Relaxed point defects in BaNiO2 (Cmcm)

Each is one defect in a periodic cell, named by the atoms that it adds and removes. Nearby atoms may have rearranged, and its site needn't be the most stable one. Unless it was free, the lattice is the bulk crystal's, which may come from another functional.

One Ba vacancy (Ba11Ni12O24, charge -2), loosely relaxed in r2SCAN:
47
Lattice="0 0 9.5002 8.5609 4.6269 0 0 9.2539 4.7501" pbc="T T T"
Ba 5.72 3.128 1.187
O 7.31 5.202 1.177
Ni 2.901 4.661 2.375
Ba 0.002 5.923 3.295
Ba 2.724 1.475 3.41
Ba 5.839 6.109 3.418
O 4.174 3.899 3.532
O 4.392 8.531 3.521
O 1.682 3.935 3.613
O 6.886 8.559 3.629
Ni -0.001 9.133 4.728
Ni 5.618 9.275 4.742
Ni 0 0.006 4.754
Ni 2.938 4.643 4.752
O 1.25 0.793 5.925
Ba 5.691 3.218 5.934
O 1.678 5.343 5.941
O 4.2 5.398 5.936
O 7.315 5.407 5.927
Ba 2.855 7.741 5.942
Ba 8.548 7.895 5.931
O 1.245 9.824 5.926
O 4.336 10.031 5.927
O 6.869 9.99 5.925
Ni 0.001 0.007 7.101
Ni 2.941 4.644 7.126
Ni -0.001 9.136 7.127
Ni 5.618 9.276 7.11
O 6.89 8.56 8.221
O 1.686 3.936 8.265
O 4.178 3.902 8.346
O 4.394 8.528 8.332
O 1.252 8.457 8.357
O 7.306 13.085 8.36
Ba 2.718 1.476 8.465
Ba 5.842 6.111 8.453
Ba 0.004 5.926 8.564
Ni 2.904 4.663 9.501
Ni 5.685 9.281 9.483
O 1.664 5.413 10.686
O 4.165 5.416 10.69
Ba 2.869 7.896 10.685
O 4.451 10.034 10.672
O 6.937 10.007 10.675
Ni 5.683 9.279 11.866
O 1.253 8.456 12.998
O 7.307 13.086 12.995

One Ni vacancy (Ba12Ni11O24, charge -2), relaxed in r2SCAN:
47
Lattice="0 0 9.5002 8.5609 4.6269 0 0 9.2539 4.7501" pbc="T T T"
Ba 5.864 3.25 1.065
O 1.395 0.954 1.355
O 7.165 5.575 1.358
Ni 0.003 0.114 2.3
Ni 2.848 4.616 2.374
Ba 0.008 6.115 3.53
O 1.596 3.878 3.578
O 4.095 3.915 3.575
Ba 5.717 6.071 3.562
O 6.97 8.52 3.57
O 4.465 8.557 3.572
Ni 0 0 4.747
Ni 2.841 4.646 4.757
Ni 5.724 9.272 4.754
Ba 0.005 3.174 5.904
O 1.574 5.388 5.946
O 4.079 5.397 5.948
Ba 2.734 7.879 5.866
O 4.484 10.004 5.946
O 1.235 0.723 5.98
Ba 5.679 3.182 5.973
O 7.315 5.344 5.975
O 6.99 10.001 5.951
Ni 2.836 4.641 7.126
Ni 5.726 9.24 7.122
O 1.571 3.879 8.296
O 4.079 3.879 8.302
O 1.245 8.535 8.269
O 4.482 8.483 8.299
O 6.988 8.494 8.302
Ba 2.885 10.692 8.275
Ba 8.551 10.708 8.344
O 7.324 13.16 8.264
Ba 5.83 6.009 8.382
Ni 2.837 4.609 9.493
Ni 5.72 9.235 9.491
O 4.097 5.323 10.675
O 1.592 5.362 10.677
Ba 2.848 7.816 10.685
Ba 8.546 7.768 10.718
O 4.466 9.967 10.672
O 6.966 10.002 10.669
Ni 5.713 9.266 11.873
Ni 8.558 13.768 11.943
O 1.395 8.304 12.885
O 7.165 12.931 12.89
Ba 2.7 10.624 13.18

One interstitial O atom (Ba12Ni12O25, charge -2, atomic moments summing to 1.9 μB), relaxed in r2SCAN:
49
Lattice="0 0 9.5002 8.5609 4.6269 0 0 9.2539 4.7501" pbc="T T T"
O 1.258 0.765 1.179
Ba 5.691 3.223 1.175
O 7.323 5.399 1.185
Ni 0.008 0.031 2.368
Ni 2.876 4.677 2.392
O 1.54 3.834 3.397
O 4.207 3.84 3.403
Ba 0.032 6.045 3.605
Ba 5.713 6.05 3.635
O 4.483 8.513 3.588
O 7.009 8.479 3.612
Ni 2.872 4.528 4.775
Ni 5.745 9.267 4.764
O 2.87 2.904 5.848
Ba 5.552 3.145 5.925
Ba 0.181 3.159 5.911
O 7.286 5.298 5.94
Ba 2.876 7.869 5.932
O 4.511 10.02 5.948
O 7.011 10.004 5.933
O 1.549 5.528 6.014
O 4.199 5.532 6.012
Ni 5.761 9.273 7.125
Ni 2.876 4.801 7.181
Ba 0.029 6.086 8.247
Ba 5.739 6.077 8.234
O 1.258 8.524 8.303
O 4.508 8.516 8.305
O 7.03 8.506 8.285
O 7.298 13.134 8.268
O 1.621 3.971 8.389
O 4.135 3.971 8.386
Ba 2.879 10.743 8.407
Ni 0.008 0.016 9.504
Ni 2.879 4.703 9.548
Ni 5.78 9.199 9.502
Ni 8.533 13.818 9.495
Ba 2.871 7.799 10.636
Ba 0.077 3.204 10.668
O 1.615 5.449 10.728
O 4.139 5.452 10.732
O 1.201 9.86 10.7
O 4.535 9.853 10.7
O 7.005 9.961 10.708
Ni 5.767 9.184 11.895
Ni 8.531 13.798 11.885
Ba 2.869 10.783 12.84
O 1.261 8.507 13.076
O 7.295 13.101 13.11

One interstitial O atom (Ba12Ni12O25, charge -1, atomic moments summing to 1 μB), relaxed in r2SCAN:
49
Lattice="0 0 9.5002 8.5609 4.6269 0 0 9.2539 4.7501" pbc="T T T"
O 1.259 0.762 1.186
Ba 5.706 3.216 1.182
O 7.32 5.408 1.187
Ni 0.008 0.024 2.368
Ni 2.879 4.707 2.362
O 1.616 3.945 3.497
O 4.135 3.948 3.503
Ba 0.007 6.073 3.586
Ba 5.745 6.079 3.604
O 4.501 8.514 3.59
O 7.029 8.489 3.6
Ni 2.873 4.659 4.736
Ni 5.763 9.271 4.761
O 2.864 2.909 5.936
Ba 0.138 3.145 5.924
Ba 5.585 3.12 5.934
O 7.268 5.3 5.935
O 1.618 5.432 5.944
O 4.128 5.429 5.943
Ba 2.885 7.887 5.921
O 4.522 10.017 5.942
O 7.026 10.012 5.94
Ni 2.874 4.647 7.144
Ni 5.764 9.271 7.123
Ba 0.009 6.073 8.262
Ba 5.745 6.081 8.25
O 1.253 8.519 8.302
O 4.501 8.519 8.294
O 7.029 8.491 8.287
O 7.289 13.117 8.259
O 1.619 3.941 8.385
O 4.138 3.943 8.378
Ba 2.878 10.752 8.472
Ni 0.006 0.025 9.506
Ni 2.88 4.706 9.516
Ni 5.773 9.194 9.496
Ni 8.523 13.812 9.491
Ba 0.067 3.207 10.679
O 1.618 5.442 10.687
O 4.142 5.442 10.689
Ba 2.871 7.808 10.673
O 1.191 9.867 10.687
O 4.533 9.856 10.694
O 7.009 9.96 10.692
Ni 5.774 9.19 11.888
Ni 8.521 13.813 11.882
Ba 2.878 10.745 12.893
O 1.25 8.517 13.072
O 7.285 13.12 13.115

One interstitial O atom (Ba12Ni12O25, charge -3, atomic moments summing to 3.2 μB), loosely relaxed in r2SCAN:
49
Lattice="0 0 9.5002 8.5609 4.6269 0 0 9.2539 4.7501" pbc="T T T"
O 1.26 0.76 1.177
Ba 5.707 3.202 1.191
O 7.322 5.382 1.178
Ni 0.011 0.02 2.364
Ni 2.876 4.669 2.356
O 1.541 3.814 3.365
O 4.206 3.82 3.371
Ba 5.697 6.05 3.645
Ba 0.059 6.055 3.622
O 4.484 8.513 3.567
O 7.002 8.495 3.603
Ni 2.874 4.671 4.716
Ni 5.734 9.262 4.757
O 2.873 3.05 5.935
Ba 0.194 3.182 5.928
Ba 5.55 3.175 5.947
O 7.311 5.31 5.93
O 1.457 5.581 5.938
O 4.29 5.585 5.943
Ba 2.869 7.826 5.929
O 4.49 10.012 5.94
O 6.991 9.983 5.938
Ni 5.736 9.263 7.122
Ni 2.876 4.679 7.17
Ba 0.062 6.061 8.233
Ba 5.695 6.059 8.225
O 1.268 8.519 8.295
O 4.488 8.518 8.314
O 7.007 8.503 8.277
O 7.309 13.126 8.278
O 1.548 3.823 8.514
O 4.21 3.818 8.515
Ba 2.874 10.765 8.475
Ni 0.012 0.018 9.494
Ni 2.88 4.672 9.528
Ni 5.767 9.211 9.495
Ni 8.553 13.823 9.488
Ba 0.053 3.191 10.685
O 1.618 5.469 10.693
O 4.137 5.468 10.695
Ba 2.878 7.816 10.696
O 1.228 9.889 10.68
O 4.527 9.889 10.689
O 7 9.975 10.692
Ni 5.764 9.208 11.884
Ni 8.554 13.823 11.872
Ba 2.872 10.765 12.897
O 1.268 8.514 13.064
O 7.31 13.12 13.082

One interstitial Ba atom (Ba13Ni12O24, charge +2), loosely relaxed in r2SCAN:
49
Lattice="0 0 9.5002 8.5609 4.6269 0 0 9.2539 4.7501" pbc="T T T"
O 1.233 0.787 1.185
Ba 5.717 3.127 1.168
O 7.322 5.371 1.184
Ni 0.005 0.019 2.381
Ni 2.823 4.617 2.384
Ba 5.691 5.979 3.03
Ba 8.545 10.701 3.514
O 1.605 3.901 3.588
O 4.106 3.91 3.559
O 4.468 8.504 3.62
O 6.946 8.504 3.615
Ni 2.874 4.652 4.748
Ni 5.712 9.469 4.682
O 1.275 0.741 5.942
Ba 5.714 3.133 5.928
Ba 0.314 3.242 5.947
O 4.112 5.331 5.949
O 7.358 5.314 5.943
O 1.642 5.419 5.945
Ba 5.749 7.103 5.927
Ba 2.576 7.875 5.937
O 4.434 10.106 5.908
O 6.996 10.099 5.904
Ni 2.873 4.647 7.141
Ni 5.716 9.482 7.134
O 4.475 8.507 8.194
O 6.95 8.511 8.198
O 1.602 3.9 8.301
O 4.106 3.904 8.333
O 1.257 8.53 8.295
Ba 2.881 10.698 8.31
O 7.312 13.172 8.316
Ba 8.547 10.705 8.356
Ba 5.689 5.987 8.823
Ni 0.003 0.016 9.494
Ni 2.821 4.614 9.504
Ni 5.707 9.174 9.46
Ni 0.023 9.255 9.495
Ba 0.062 3.198 10.697
O 1.578 5.36 10.693
O 4.059 5.352 10.689
Ba 2.772 7.825 10.696
O 4.466 9.894 10.657
O 6.943 9.906 10.66
Ni 0.02 9.247 11.884
Ni 5.704 9.17 11.855
O 1.255 8.521 13.085
Ba 2.873 10.698 13.061
O 7.307 13.165 13.065

One interstitial Ba atom (Ba13Ni12O24, charge +1, atomic moments summing to 1 μB), loosely relaxed in r2SCAN:
49
Lattice="0 0 9.5002 8.5609 4.6269 0 0 9.2539 4.7501" pbc="T T T"
O 7.312 5.369 1.13
O 1.218 0.778 1.153
Ba 5.713 3.121 1.162
Ni 2.832 4.613 2.371
Ni 8.552 4.649 2.353
Ba 5.685 5.966 2.971
O 1.628 3.913 3.596
O 4.118 3.916 3.555
O 4.408 8.37 3.568
O 6.999 8.379 3.564
Ba 8.506 10.661 3.56
Ni 0.017 0.023 4.728
Ni 2.899 4.672 4.746
Ni 5.713 9.622 4.683
Ba 5.749 7.198 5.777
O 1.277 0.741 5.929
Ba 5.717 3.148 5.944
O 7.356 5.349 5.94
O 1.659 5.431 5.935
Ba 2.595 7.885 5.944
Ba 0.346 3.248 5.971
O 4.135 5.364 5.965
O 4.37 10.17 6.043
O 7.065 10.161 6.051
Ni 2.881 4.647 7.129
Ni 5.712 9.481 7.18
O 4.469 8.494 8.243
O 1.602 3.886 8.277
O 4.102 3.881 8.314
O 1.244 8.549 8.271
O 6.946 8.496 8.252
Ba 2.898 10.699 8.33
O 7.31 13.182 8.307
Ba 8.535 10.703 8.358
Ba 5.676 5.986 8.709
Ni 2.814 4.6 9.484
Ni 8.555 4.628 9.464
Ni 5.701 9.166 9.512
O 4.055 5.347 10.644
Ba 0.043 3.2 10.719
O 1.578 5.341 10.685
Ba 2.774 7.816 10.744
O 4.46 9.898 10.707
O 6.936 9.914 10.707
Ni 5.7 9.129 11.906
Ni 0.02 9.243 11.862
O 7.305 13.146 13.028
O 1.247 8.501 13.065
Ba 2.91 10.667 13.098

One interstitial Ni atom (Ba12Ni13O24, charge +2), loosely relaxed in r2SCAN:
49
Lattice="0 0 9.5002 8.5609 4.6269 0 0 9.2539 4.7501" pbc="T T T"
O 7.339 5.421 1.12
Ba 5.706 3.194 1.215
Ni 2.955 4.723 2.378
Ni 8.519 4.725 2.393
Ba 5.713 6.444 2.867
O 1.745 3.891 3.531
O 4.298 3.984 3.613
O 7.15 4.008 3.618
O 4.443 8.629 3.592
O 6.987 8.625 3.579
Ba 0.14 6.014 3.685
Ni 2.934 4.593 4.75
Ni 5.717 9.361 4.75
Ni 5.71 4.63 4.758
Ni 8.483 4.661 4.767
Ni 0.013 9.223 4.765
O 4.269 5.244 5.898
O 1.693 5.287 5.927
O 7.12 5.27 5.906
Ba 2.967 7.781 5.945
Ba 8.488 7.807 5.947
O 1.113 0.734 5.986
O 1.263 9.935 5.957
O 4.453 10.039 5.954
O 6.974 10.049 5.966
Ni 2.899 4.531 7.125
Ni 5.708 9.254 7.109
O 1.595 3.95 8.312
Ba 5.708 6.069 8.298
O 4.442 8.461 8.254
O 6.964 8.471 8.265
O 1.164 8.597 8.342
Ba 2.938 10.703 8.307
Ba 8.451 10.721 8.307
O 4.081 3.836 8.397
Ni 2.845 4.661 9.503
Ni 5.7 9.149 9.469
Ba 0.101 3.233 10.624
O 4.114 5.451 10.6
Ba 2.724 7.865 10.582
O 4.431 9.885 10.639
O 6.97 9.883 10.626
O 1.646 5.384 10.736
Ba 5.704 12.061 11.392
Ni 5.708 9.248 11.858
Ni 8.465 13.786 11.89
O 1.213 8.498 13.034
Ba 2.745 10.656 13.139
O 7.304 13.06 13.168

One interstitial Ni atom (Ba12Ni13O24, charge +1, atomic moments summing to 1 μB), loosely relaxed in r2SCAN:
49
Lattice="0 0 9.5002 8.5609 4.6269 0 0 9.2539 4.7501" pbc="T T T"
O 7.357 5.41 1.125
O 1.299 0.717 1.19
Ba 5.706 3.201 1.227
Ni 0.008 0.075 2.382
Ni 2.896 4.703 2.364
Ba 5.71 6.414 2.887
O 1.683 3.883 3.531
O 4.21 3.981 3.552
O 7.242 3.997 3.563
O 4.449 8.615 3.59
O 6.979 8.61 3.578
Ba 0.118 6.026 3.673
Ni 2.902 4.595 4.747
Ni 5.71 4.628 4.759
Ni 8.517 4.658 4.768
Ni 0.041 9.227 4.765
Ni 5.716 9.348 4.752
O 1.64 5.305 5.926
Ba 2.928 7.78 5.943
O 1.175 0.744 5.984
O 4.176 5.257 5.953
O 7.208 5.275 5.964
Ba 8.503 7.796 5.95
O 4.455 10.037 5.954
O 6.972 10.045 5.964
Ni 2.849 4.553 7.134
Ni 5.709 9.255 7.111
O 1.559 3.913 8.326
Ba 5.704 6.054 8.284
O 4.444 8.465 8.259
O 6.961 8.473 8.268
O 1.219 8.577 8.34
Ba 2.919 10.719 8.305
Ba 8.494 10.722 8.315
O 4.061 3.847 8.389
Ni 2.816 4.656 9.5
Ni 5.701 9.163 9.469
Ba 0.099 3.225 10.638
O 4.094 5.431 10.604
Ba 2.745 7.849 10.597
O 4.437 9.901 10.641
O 6.965 9.898 10.631
O 1.599 5.404 10.708
Ba 5.701 12.091 11.375
Ni 5.707 9.253 11.859
Ni 8.522 13.806 11.901
O 1.259 8.478 13.057
Ba 2.76 10.669 13.13
O 7.324 13.076 13.162

O in place of one Ba atom (Ba11Ni12O25, charge -4), loosely relaxed in r2SCAN:
48
Lattice="0 0 9.5002 8.5609 4.6269 0 0 9.2539 4.7501" pbc="T T T"
O 7.309 5.149 1.072
Ba 5.676 3.168 1.207
Ni 2.993 4.843 2.355
Ba 0.009 5.988 3.106
Ba 6.124 6.278 3.215
Ba 2.47 1.631 3.289
O 4.253 4.115 3.535
O 4.376 8.639 3.468
O 0.02 1.881 3.612
O 1.796 4.188 3.592
O 6.825 8.796 3.56
Ni 5.573 9.397 4.709
Ni 8.56 13.683 4.671
Ni 3.011 4.799 4.78
Ba 8.549 7.848 5.694
Ba 5.7 3.266 5.755
O 1.252 9.773 5.829
Ba 2.88 7.768 5.939
O 6.845 10.03 5.929
O 4.289 10.073 5.916
O 1.264 0.749 5.982
O 1.695 5.368 5.989
O 7.305 5.363 5.972
O 4.233 5.439 6.066
Ni 2.941 4.609 7.148
Ni 0.004 9.066 7.054
Ni 5.581 9.28 7.071
O 6.836 8.539 8.193
O 1.68 3.902 8.291
Ba 5.839 6.053 8.332
O 1.267 8.403 8.301
O 4.349 8.53 8.272
O 7.304 13.026 8.3
Ba 2.666 1.462 8.371
O 4.17 3.834 8.351
Ba 0.007 5.913 8.438
Ni 5.632 9.293 9.421
Ni 2.919 4.648 9.488
Ni 0.002 9.217 9.489
Ba 2.864 7.916 10.548
O 1.708 5.474 10.631
O 4.219 5.487 10.58
O 4.389 10.105 10.577
O 6.888 10.07 10.568
Ni 5.624 9.425 11.8
Ni 8.559 13.823 11.835
O 1.271 8.38 12.965
O 7.287 13.012 12.959

O in place of one Ni atom (Ba12Ni11O25, charge -2), loosely relaxed in r2SCAN:
48
Lattice="0 0 9.5002 8.5609 4.6269 0 0 9.2539 4.7501" pbc="T T T"
Ba 5.903 3.222 1.049
O 1.353 0.956 1.427
O 7.208 5.585 1.436
Ni -0.001 0.012 2.286
Ni 2.867 4.64 2.367
O 4.446 8.549 3.519
O 6.961 8.548 3.539
O 1.608 3.902 3.559
O 4.121 3.905 3.551
O 7.319 3.955 3.604
Ba 5.67 6.094 3.571
Ba 0.014 6.233 3.723
Ni 0.001 0.101 4.739
Ni 5.688 9.245 4.725
Ni 2.868 4.612 4.75
O 1.247 0.812 5.938
Ba 0.001 3.192 5.89
Ba 5.711 3.187 5.917
O 7.312 5.438 5.936
Ba 2.657 7.827 5.858
O 6.922 9.917 5.938
O 4.437 9.963 5.924
O 1.625 5.286 5.952
O 4.101 5.365 5.955
O 0 7.693 6.084
Ni 2.869 4.581 7.133
Ni 5.677 9.186 7.103
Ba 8.555 10.731 8.209
O 4.105 3.845 8.327
O 1.59 3.87 8.315
O 4.446 8.456 8.305
O 6.963 8.481 8.284
Ba 2.921 10.718 8.282
Ba 5.804 5.998 8.364
O 1.249 8.583 8.355
Ni 2.859 4.612 9.498
Ni 5.706 9.234 9.47
Ba 2.84 7.818 10.639
O 4.458 9.992 10.647
O 6.949 10.007 10.633
O 4.124 5.347 10.671
O 1.624 5.374 10.672
Ba 8.56 7.842 10.734
Ni 5.706 9.287 11.844
Ni 0.001 9.199 11.871
O 1.401 8.364 12.765
O 7.166 12.986 12.769
Ba 2.711 10.632 13.182

O in place of one Ni atom (Ba12Ni11O25, charge -4), loosely relaxed in r2SCAN:
48
Lattice="0 0 9.5002 8.5609 4.6269 0 0 9.2539 4.7501" pbc="T T T"
O 1.402 1.079 1.34
O 7.141 5.701 1.355
Ni 2.886 4.676 2.28
Ni 8.558 4.874 2.34
O 4.156 3.921 3.439
O 1.634 3.91 3.467
Ba 5.694 6.133 3.509
O 4.423 8.577 3.475
O 6.944 8.565 3.536
O 7.305 4.044 3.623
Ba 8.558 10.834 3.724
Ni 2.903 4.589 4.665
Ni 5.649 9.217 4.728
Ni 0.005 0.132 4.801
Ba 2.496 7.846 5.832
Ba 6.044 12.49 5.824
Ba 5.754 3.234 5.907
O 1.654 5.222 5.859
O 4.115 5.359 5.872
Ba 8.559 7.811 5.882
O 4.408 9.92 5.936
O 6.88 9.85 5.943
O 1.252 0.834 6.041
O 7.311 5.458 6.034
O 8.546 12.089 5.992
Ni 2.888 4.575 7.058
Ni 5.654 9.153 7.118
O 1.593 3.895 8.246
Ba 2.911 10.731 8.183
Ba 8.551 10.814 8.166
O 4.121 3.869 8.271
O 6.966 8.502 8.302
Ba 5.827 6.024 8.416
O 4.443 8.462 8.362
O 1.264 8.676 8.365
Ni 2.868 4.658 9.418
Ni 5.71 9.283 9.48
O 1.638 5.425 10.594
O 4.131 5.395 10.588
Ba 2.818 7.886 10.627
O 4.462 10.054 10.643
O 6.952 10.064 10.642
Ba 8.552 7.88 10.738
Ni 5.7 9.34 11.843
Ni 0.002 9.222 11.953
O 1.421 8.351 12.816
O 7.146 12.978 12.818
Ba 2.713 10.662 13.211

O in place of one Ni atom (Ba12Ni11O25, charge -3, atomic moments summing to 0.9 μB), loosely relaxed in r2SCAN:
48
Lattice="0 0 9.5002 8.5609 4.6269 0 0 9.2539 4.7501" pbc="T T T"
Ba 5.959 3.245 1.066
O 1.376 1.036 1.393
O 7.174 5.667 1.41
Ni 2.873 4.667 2.298
Ni 8.557 4.712 2.268
O 1.616 3.918 3.49
O 4.137 3.923 3.468
O 4.437 8.576 3.481
O 6.956 8.568 3.519
O 7.308 4.01 3.62
Ba 5.677 6.119 3.551
Ba 0.009 6.249 3.766
Ni 2.883 4.611 4.682
Ni 5.673 9.245 4.708
Ni 0.004 0.127 4.772
Ba 2.588 7.846 5.847
Ba 0.003 3.199 5.91
Ba 5.737 3.221 5.918
O 1.639 5.27 5.881
O 4.107 5.375 5.889
O 6.905 9.903 5.921
O 4.427 9.962 5.912
O 1.252 0.829 5.991
O 7.313 5.455 5.988
O 8.556 12.255 6.064
Ni 2.877 4.591 7.069
Ni 5.669 9.188 7.091
Ba 2.918 10.736 8.243
Ba 8.557 10.787 8.19
O 1.591 3.893 8.255
O 4.111 3.867 8.272
O 4.444 8.47 8.306
O 6.965 8.502 8.273
Ba 5.814 6.017 8.384
O 1.263 8.64 8.367
Ni 2.863 4.645 9.432
Ni 5.707 9.266 9.455
O 1.629 5.409 10.605
O 4.127 5.378 10.604
Ba 2.823 7.856 10.64
O 4.459 10.028 10.625
O 6.95 10.045 10.614
Ba 8.56 7.884 10.719
Ni 5.706 9.323 11.823
Ni 0.004 9.227 11.933
O 1.42 8.37 12.803
O 7.15 12.996 12.805
Ba 2.712 10.656 13.189

Ba in place of one O atom (Ba13Ni12O23, charge +2, atomic moments summing to 2.1 μB), loosely relaxed in r2SCAN:
48
Lattice="0 0 9.5002 8.5609 4.6269 0 0 9.2539 4.7501" pbc="T T T"
Ni 0.032 0.034 0.071
Ba 2.434 2.111 1.243
Ba 5.864 3.244 1.157
O 7.316 5.492 1.194
Ni 0.027 0.037 2.328
Ni 2.852 4.663 2.388
O 1.603 3.781 3.495
O 4.078 3.843 3.535
Ba 5.711 6.004 3.566
Ba 0.013 6.057 3.589
O 4.444 8.467 3.556
O 6.936 8.519 3.561
Ni 2.82 4.529 4.749
Ni 5.678 9.237 4.734
Ba 5.786 3.204 5.935
O 1.563 5.252 5.943
O 7.318 5.325 5.949
Ba 2.855 7.689 5.932
Ba 8.44 7.791 5.925
O 4.405 9.985 5.892
O 6.915 9.995 5.921
O 1.221 0.696 5.96
O 4.039 5.285 5.95
Ni 2.813 4.513 7.137
Ni 5.657 9.261 7.1
Ba 0.015 6.073 8.244
Ba 5.688 6.009 8.263
O 4.419 8.508 8.286
O 6.907 8.542 8.276
O 1.304 8.574 8.273
O 1.591 3.763 8.393
O 4.074 3.832 8.35
O 7.277 13.049 8.4
Ba 2.889 10.637 8.91
Ni 2.845 4.642 9.497
Ni 5.661 9.244 9.468
Ni 8.557 13.847 9.478
Ba 8.13 7.947 10.616
O 1.561 5.322 10.689
O 4.108 5.368 10.683
Ba 2.812 7.64 10.677
O 4.442 9.9 10.694
O 6.871 10.057 10.67
Ni 5.683 9.22 11.877
Ni 8.549 13.842 11.926
Ba 2.912 10.606 12.52
O 7.257 13.04 12.986
O 1.294 8.556 13.13

Ba in place of one O atom (Ba13Ni12O23, charge +1, atomic moments summing to 1.1 μB), loosely relaxed in r2SCAN:
48
Lattice="0 0 9.5002 8.5609 4.6269 0 0 9.2539 4.7501" pbc="T T T"
Ni 0.176 0.123 0.025
Ba 2.43 2.079 1.193
Ba 5.954 3.262 1.153
O 7.439 5.487 1.171
Ni 0.153 0.107 2.332
Ni 2.854 4.652 2.419
O 1.598 3.792 3.533
O 4.074 3.855 3.578
Ba 5.742 5.994 3.563
O 4.427 8.481 3.572
O 6.923 8.525 3.556
Ba 8.558 10.71 3.59
Ni 5.674 9.245 4.738
Ni 2.814 4.541 4.779
O 1.191 0.699 5.935
Ba 5.759 3.181 5.91
O 7.268 5.345 5.926
Ba 2.846 7.704 5.935
Ba 8.438 7.787 5.911
O 4.422 9.985 5.914
O 6.924 9.995 5.924
O 1.553 5.27 5.969
O 4.037 5.303 5.975
Ni 5.667 9.251 7.104
Ni 2.811 4.538 7.164
Ba 5.733 6 8.249
Ba 8.553 10.714 8.238
O 1.296 8.526 8.314
O 4.417 8.491 8.273
O 6.911 8.53 8.286
O 1.592 3.788 8.416
O 4.071 3.855 8.373
O 7.216 12.997 8.418
Ba 2.853 10.616 8.872
Ni 2.851 4.658 9.525
Ni 5.647 9.224 9.468
Ni 8.515 13.821 9.465
Ba 8.151 7.942 10.635
O 1.562 5.321 10.724
O 4.123 5.363 10.722
Ba 2.784 7.643 10.673
O 4.412 9.884 10.68
O 6.848 10.042 10.67
Ni 5.657 9.217 11.876
Ni 8.509 13.82 11.894
Ba 2.859 10.61 12.505
O 7.202 12.986 12.922
O 1.293 8.523 13.046

Ba in place of one O atom (Ba13Ni12O23, charge -1, atomic moments summing to 1.1 μB), loosely relaxed in r2SCAN:
48
Lattice="0 0 9.5002 8.5609 4.6269 0 0 9.2539 4.7501" pbc="T T T"
Ni 0.146 0.097 0.019
Ba 2.399 2.112 1.149
Ba 5.895 3.234 1.233
O 7.405 5.457 1.163
Ni 0.131 0.08 2.316
Ni 2.841 4.643 2.363
O 1.535 3.661 3.324
O 4.112 3.747 3.396
O 4.332 8.407 3.493
O 6.94 8.434 3.535
Ba 5.67 5.996 3.623
Ba 8.54 10.673 3.642
Ni 2.825 4.508 4.728
Ni 5.627 9.251 4.79
O 1.205 0.725 5.92
Ba 5.749 3.203 5.925
O 7.283 5.366 5.924
Ba 2.882 7.713 5.909
Ba 8.443 7.835 5.873
O 1.533 5.347 5.989
O 4.13 5.398 6.022
O 4.355 10.048 6.125
O 6.971 10.069 6.056
Ni 2.836 4.575 7.108
Ni 5.685 9.25 7.162
O 4.084 3.849 8.341
Ba 5.738 5.994 8.27
Ba 0.013 6.071 8.25
O 1.297 8.534 8.302
O 6.943 8.51 8.336
O 1.609 3.796 8.355
O 4.451 8.444 8.35
O 7.218 13.006 8.44
Ba 2.913 10.611 8.826
Ni 2.854 4.679 9.473
Ni 5.682 9.22 9.519
Ni 8.527 13.842 9.46
O 1.557 5.356 10.663
O 4.117 5.398 10.674
Ba 2.803 7.665 10.696
Ba 8.123 7.936 10.74
O 4.43 9.918 10.691
O 6.864 10.06 10.732
Ni 5.644 9.204 11.926
Ni 8.52 13.825 11.88
Ba 2.869 10.625 12.474
O 7.216 12.969 12.894
O 1.285 8.516 13.037

Ni in place of one O atom (Ba12Ni13O23, charge -2), loosely relaxed in r2SCAN:
48
Lattice="0 0 9.5002 8.5609 4.6269 0 0 9.2539 4.7501" pbc="T T T"
Ba 5.714 3.222 1.19
O 7.427 5.449 1.181
Ni 2.84 4.646 2.368
O 1.574 3.896 3.542
O 4.091 3.891 3.541
Ba 5.768 6.036 3.513
O 4.392 8.454 3.53
O 6.916 8.497 3.649
Ba 8.516 10.708 3.581
Ni 2.832 4.591 4.738
Ni 8.513 4.611 4.741
Ni 0.142 9.306 4.748
Ni 5.554 9.297 4.773
O 1.194 0.793 5.933
Ba 5.761 3.17 5.927
O 1.563 5.324 5.932
O 4.107 5.279 5.928
O 7.23 5.415 5.928
Ba 8.405 7.847 5.947
O 4.127 10.127 5.938
Ni 2.127 10.156 5.932
Ba 2.929 7.631 5.971
O 6.823 10.101 5.951
Ni 2.834 4.589 7.118
Ni 8.509 4.611 7.122
Ni 0.141 9.312 7.114
Ni 5.562 9.288 7.134
O 1.578 3.902 8.318
O 4.088 3.896 8.32
O 6.942 8.477 8.268
Ba 8.504 10.71 8.282
Ba 5.775 6.03 8.368
O 4.395 8.439 8.37
O 1.274 8.484 8.376
O 7.228 13.033 8.399
Ba 2.854 10.719 8.592
Ni 2.841 4.651 9.494
Ni 5.712 9.194 9.497
Ba 0.045 3.199 10.672
O 1.586 5.402 10.678
O 4.11 5.399 10.68
Ba 2.802 7.781 10.687
O 6.972 9.944 10.712
O 4.472 9.958 10.698
Ni 5.703 9.202 11.903
Ba 2.847 10.722 12.78
O 1.271 8.481 12.984
O 7.229 13.032 12.971
